Relaxed structures: BaAs2P

In BaAs2P, a fraction x of the As atoms was replaced by Sb. Every composition used one cell of 8 atoms with 4 of these sites, and the atoms and the lattice relaxed.

BaAs2P (C2/m), relaxed in PBEsol (VASP):
{"group": "C2/m", "cell": {"a": 11.603, "b": 7.903, "c": 4.934, "beta": 113.71}, "sites": [["As", "8j", 0.0949, 0.2605, 0.7335], ["Ba", "4i", 0.1713, 0, 0.3259], ["P", "4i", 0.0964, 0.5, 0.0074]]}

BaAs2P (C2/m), relaxed in SOGGA11 (VASP):
{"group": "C2/m", "cell": {"a": 11.599, "b": 7.944, "c": 5.003, "beta": 114.84}, "sites": [["As", "8j", 0.0962, 0.2624, 0.7382], ["Ba", "4i", 0.1712, 0, 0.3299], ["P", "4i", 0.097, 0.5, 0.0109]]}

BaAs2P (C2/m), relaxed in r2SCAN0 (VASP):
{"group": "C2/m", "cell": {"a": 11.83, "b": 7.949, "c": 4.946, "beta": 113.05}, "sites": [["As", "8j", 0.0909, 0.265, 0.7257], ["Ba", "4i", 0.1734, 0, 0.3245], ["P", "4i", 0.0916, 0.5, 0.9945]]}

Ba2SbAs3P2 (P1), relaxed in PBEsol (VASP):
8
Lattice="5.8873 -4.0395 -0.0302 5.8763 4.0227 -0.0313 -2.01 0.0021 4.5871" pbc="T T T"
P 6.955 0.124 0.078
As 4.232 -1.935 1.101
As 4.17 1.9 1.193
Ba 1.405 -0.154 1.501
Ba 8.449 0.017 3.02
As 5.475 1.925 3.296
Sb 5.584 -1.959 3.386
P 2.744 0.023 4.528

Ba2SbAs3P2 (P1), relaxed in r2SCAN (VASP):
8
Lattice="6.0557 -4.1085 0.0197 6.018 4.053 0.013 -2.026 0.0057 4.6322" pbc="T T T"
P 4.909 0.013 0.032
P 7.115 0.096 0.079
As 4.372 -1.941 1.172
As 4.328 1.887 1.277
Ba 1.494 -0.162 1.534
Ba 8.665 -0.019 3.129
Sb 5.721 -1.99 3.437
As 5.613 1.91 3.367

BaSbAsP (Cm), relaxed in PBEsol (VASP):
{"group": "Cm", "cell": {"a": 11.888, "b": 8.217, "c": 5.094, "beta": 114.09}, "sites": [["As", "4b", 0.1041, 0.2633, 0.7564], ["Ba", "2a", 0.1646, 0, 0.3321], ["Ba", "2a", 0.3183, 0.5, 0.6667], ["P", "2a", 0.0981, 0.5, 0.0069], ["P", "2a", 0.4048, 0, 0.955], ["Sb", "4b", 0.4029, 0.2406, 0.2633]]}

BaSbAsP (Cm), relaxed in r2SCAN (VASP):
{"group": "Cm", "cell": {"a": 12.22, "b": 8.331, "c": 5.146, "beta": 113.6}, "sites": [["As", "4b", 0.1005, 0.2673, 0.7495], ["Ba", "2a", 0.168, 0, 0.3318], ["Ba", "2a", 0.3139, 0.5, 0.6654], ["P", "2a", 0.0933, 0.5, 0.9953], ["P", "2a", 0.4087, 0, 0.9693], ["Sb", "4b", 0.4075, 0.2399, 0.2696]]}

BaSbAsP (Cm), relaxed in SOGGA11 (VASP):
{"group": "Cm", "cell": {"a": 11.901, "b": 8.311, "c": 5.199, "beta": 115.39}, "sites": [["As", "4b", 0.1061, 0.2661, 0.7633], ["Ba", "2a", 0.1635, 0, 0.336], ["Ba", "2a", 0.318, 0.5, 0.6619], ["P", "2a", 0.0998, 0.5, 0.01], ["P", "2a", 0.4048, 0, 0.9479], ["Sb", "4b", 0.4009, 0.2363, 0.2588]]}

BaSbAsP (Cm), relaxed in r2SCAN0 (VASP):
{"group": "Cm", "cell": {"a": 12.173, "b": 8.288, "c": 5.112, "beta": 113.48}, "sites": [["As", "4b", 0.0997, 0.2689, 0.7469], ["Ba", "2a", 0.1677, 0, 0.3308], ["Ba", "2a", 0.3146, 0.5, 0.6668], ["P", "2a", 0.0926, 0.5, 0.9932], ["P", "2a", 0.4095, 0, 0.9717], ["Sb", "4b", 0.4081, 0.2381, 0.2718]]}

Ba2Sb3AsP2 (P1), relaxed in PBEsol (VASP):
8
Lattice="5.9612 -4.1587 -0.0496 5.9895 4.2014 -0.0724 -2.0645 -0.0203 4.7615" pbc="T T T"
P 7.035 0.081 0.122
Sb 4.222 -2.027 1.073
As 4.243 1.993 1.127
Ba 1.417 0.023 1.584
Ba 8.572 -0.097 3.054
Sb 5.653 2.018 3.42
Sb 5.618 -2.013 3.564
P 2.785 0.111 4.614

Ba2Sb3AsP2 (P1), relaxed in r2SCAN (VASP):
8
Lattice="6.1325 -4.2096 -0.0109 6.1781 4.2765 -0.0216 -2.0906 -0.0178 4.8039" pbc="T T T"
P 7.224 0.091 0.116
Sb 4.376 -2.018 1.149
As 4.416 1.996 1.213
Ba 1.515 0.039 1.618
Ba 8.816 -0.083 3.159
Sb 5.812 2.051 3.479
Sb 5.781 -2.004 3.605
P 2.94 0.125 4.747

BaSb2P (C2/m), relaxed in PBEsol (VASP):
{"group": "C2/m", "cell": {"a": 12.016, "b": 8.473, "c": 5.304, "beta": 113.94}, "sites": [["Ba", "4i", 0.1725, 0, 0.3391], ["P", "4i", 0.0969, 0.5, 0.0365], ["Sb", "8j", 0.1044, 0.257, 0.7606]]}

BaSb2P (C2/m), relaxed in SOGGA11 (VASP) (doubtful: it relaxed to a cell whose proportions differ from the given one's by over 8%):
{"group": "C2/m", "cell": {"a": 11.924, "b": 8.562, "c": 5.576, "beta": 115.97}, "sites": [["Ba", "4i", 0.1765, 0, 0.3479], ["P", "4i", 0.0984, 0.5, 0.033], ["Sb", "8j", 0.1051, 0.2551, 0.7712]]}
